Relaxed crystal structures

GaBO3 (C2/m), relaxed in r2SCAN:
{"group": "C2/m", "cell": {"a": 11.806, "b": 2.722, "c": 5.146, "beta": 100.36}, "sites": [["B", "4i", 0.0932, 0, 0.2934], ["Ga", "4i", 0.3564, 0, 0.1932], ["O", "4i", 0.1534, 0, 0.5607], ["O", "4i", 0.1673, 0, 0.0869], ["O", "4i", 0.525, 0, 0.2529]]}

AlBO3 (C2/c), relaxed in r2SCAN:
{"group": "C2/c", "cell": {"a": 4.72, "b": 9.387, "c": 5.212, "beta": 107.19}, "sites": [["Al", "4e", 0, 0.0646, 0.25], ["B", "4e", 0, 0.3871, 0.25], ["O", "4e", 0, 0.2469, 0.25], ["O", "8f", 0.25, 0.0346, 0.609]]}

BeSiO3 (C2/m), relaxed in r2SCAN:
{"group": "C2/m", "cell": {"a": 11.157, "b": 2.681, "c": 5.273, "beta": 104.58}, "sites": [["Be", "4i", 0.0821, 0, 0.2929], ["Si", "4i", 0.3483, 0, 0.1905], ["O", "4i", 0.1606, 0, 0.6055], ["O", "4i", 0.174, 0, 0.0656], ["O", "4i", 0.5034, 0, 0.2438]]}
